Relaxed point defects in CoNiSi4 (P4/mmm)

Each is one defect in a periodic cell, named by the atoms that it adds and removes. Nearby atoms may have rearranged, and its site needn't be the most stable one. Unless it was free, the lattice is the bulk crystal's, which may come from another functional.

As in place of one Co atom (AsCo9Ni10Si40), relaxed in r2SCAN:
60
Lattice="3.7727 7.5453 -5.3296 3.7727 7.5453 5.3296 7.5453 -3.7727 5.3296" pbc="T T T"
Ni 5.665 5.658 -2.656
Ni 5.66 9.438 -2.656
Si 1.916 3.784 -1.301
Si 5.67 3.768 -1.308
Si 3.781 5.662 -1.282
Si 7.534 5.689 -1.301
Si 5.656 7.554 -1.282
Si 7.55 9.443 -1.308
As 0 0 0
Co 3.792 3.776 0
Co 7.571 3.775 0
Co 3.773 7.545 0
Co 7.542 7.564 0
Co 7.543 11.344 0
Si 3.794 1.912 1.311
Si 7.524 1.861 1.311
Si 1.916 3.784 1.301
Si 5.67 3.768 1.308
Si 3.781 5.662 1.282
Si 7.534 5.689 1.301
Si 5.656 7.554 1.282
Si 9.406 7.566 1.311
Si 7.55 9.443 1.308
Si 9.457 11.297 1.311
Si 2.049 0.004 1.448
Si 9.269 3.769 1.448
Si 11.314 5.821 1.448
Si 7.549 13.042 1.448
Ni 5.659 1.886 2.665
Ni 9.43 1.88 2.674
Ni 5.665 5.658 2.656
Ni 9.425 5.66 2.674
Ni 5.66 9.438 2.656
Ni 9.432 9.432 2.665
Si 7.542 -1.724 3.882
Si 3.776 5.497 3.882
Si 5.821 7.549 3.882
Si 13.042 11.314 3.882
Si 5.633 0.021 4.019
Si 7.541 1.875 4.022
Si 5.685 3.752 4.019
Si 9.434 3.764 4.048
Si 7.557 5.629 4.028
Si 11.309 5.656 4.048
Si 13.174 7.534 4.028
Si 9.421 7.55 4.022
Si 11.297 9.406 4.019
Si 7.566 9.457 4.019
Co 7.548 -0.026 5.33
Co 7.548 3.754 5.33
Co 7.519 7.543 5.33
Co 11.299 7.542 5.33
Si 7.541 1.875 6.637
Si 9.434 3.764 6.611
Si 7.557 5.629 6.631
Si 11.309 5.656 6.611
Si 13.174 7.534 6.631
Si 9.421 7.55 6.637
Ni 9.43 1.88 7.985
Ni 9.425 5.66 7.985

As in place of one Ni atom (AsCo10Ni9Si40), relaxed in r2SCAN:
60
Lattice="3.7727 7.5453 -5.3296 3.7727 7.5453 5.3296 7.5453 -3.7727 5.3296" pbc="T T T"
Co 3.78 7.55 -5.303
Ni 5.656 5.629 -2.665
As 5.659 9.432 -2.665
Si 1.881 3.76 -1.323
Si 5.655 3.766 -1.299
Si 3.752 5.631 -1.315
Si 7.573 5.633 -1.322
Si 5.661 7.377 -1.226
Si 7.714 9.434 -1.226
Co 3.765 3.768 0.026
Co 7.545 3.773 0
Co 3.78 7.55 -0.026
Co 7.54 7.553 -0.026
Co 7.538 11.313 -0.026
Si 1.889 -0.168 1.226
Si 3.941 1.889 1.226
Si 11.15 5.657 1.226
Si 7.552 1.882 1.299
Si 9.405 3.745 1.322
Si 5.685 3.8 1.322
Si 3.793 5.687 1.315
Si 7.539 5.663 1.299
Si 5.664 7.558 1.323
Si 9.404 7.566 1.315
Si 7.533 9.437 1.323
Si 5.654 11.305 1.323
Si 9.427 11.312 1.299
Si 7.524 13.176 1.315
Ni 5.689 1.883 2.665
Ni 9.426 1.863 2.665
Ni 5.665 5.682 2.665
Ni 9.402 5.662 2.665
Ni 5.659 9.432 2.665
Ni 9.409 9.437 2.665
Si 7.558 -1.892 4.006
Si 5.687 -0.021 4.015
Si 7.552 1.882 4.031
Si 9.405 3.745 4.008
Si 5.685 3.8 4.008
Si 3.793 5.687 4.015
Si 7.539 5.663 4.031
Si 5.664 7.558 4.006
Si 9.404 7.566 4.015
Si 7.533 9.437 4.006
Si 11.29 9.458 4.008
Si 13.209 11.324 4.031
Si 11.15 5.657 4.104
Si 13.202 7.714 4.104
Co 7.545 3.773 5.33
Co 11.323 7.538 5.303
Co 7.55 -0.008 5.356
Co 7.54 7.553 5.356
Si 9.429 0.168 6.555
Si 9.436 3.779 6.629
Si 9.459 7.524 6.645
Si 7.518 1.913 6.652
Si 7.573 5.633 6.652
Si 11.331 5.654 6.653
Ni 9.435 1.916 7.994
Ni 9.455 5.653 7.994

As in place of one Si atom (AsCo10Ni10Si39), relaxed in r2SCAN:
60
Lattice="3.7727 7.5453 -5.3296 3.7727 7.5453 5.3296 7.5453 -3.7727 5.3296" pbc="T T T"
Ni 5.664 5.652 -2.664
Ni 5.68 9.437 -2.655
Si 1.894 3.766 -1.304
Si 5.663 3.775 -1.308
Si 3.778 5.657 -1.309
Si 7.546 5.659 -1.311
Si 5.658 7.543 -1.314
Si 7.551 9.439 -1.309
Co 0.006 0.002 0.005
Co 3.783 3.775 0.002
Co 7.543 3.775 0.002
Co 3.776 7.543 0.003
Co 7.539 7.551 -0.009
Co 7.549 11.326 -0.004
Si 1.937 -0.04 1.311
Si 3.782 1.886 1.307
Si 7.54 1.883 1.315
Si 9.394 3.727 1.316
Si 1.932 3.823 1.316
Si 5.663 3.775 1.317
Si 3.786 5.667 1.315
Si 7.545 5.664 1.306
As 11.322 5.661 1.33
Si 5.664 7.547 1.309
Si 9.389 7.59 1.311
Si 7.545 9.444 1.305
Si 5.665 11.321 1.308
Si 9.436 11.32 1.305
Si 7.546 13.203 1.316
Ni 5.66 1.885 2.669
Ni 9.43 1.872 2.676
Ni 5.667 5.665 2.669
Ni 9.42 5.658 2.675
Ni 5.671 9.433 2.658
Ni 9.435 9.443 2.666
Si 7.55 -1.884 3.965
Si 5.658 -0.001 4.019
Si 7.544 1.882 4.024
Si 5.663 3.775 4.017
Si 9.436 3.766 4.02
Si 3.782 5.668 4.024
Si 7.548 5.656 4.021
Si 5.668 7.551 4.018
Si 9.441 7.552 4.016
Si 13.208 7.556 4.02
Si 7.552 9.436 4.018
Si 11.32 9.439 4.02
Si 13.205 11.329 4.026
Si 11.322 5.661 4.076
Co 7.548 0.003 5.335
Co 7.551 3.77 5.325
Co 7.56 7.545 5.32
Co 11.323 7.552 5.333
Si 7.553 1.893 6.646
Si 9.434 3.775 6.638
Si 7.554 5.651 6.635
Si 11.322 5.661 6.645
Si 9.435 7.548 6.639
Ni 9.441 1.905 8.006
Ni 9.428 5.662 7.988
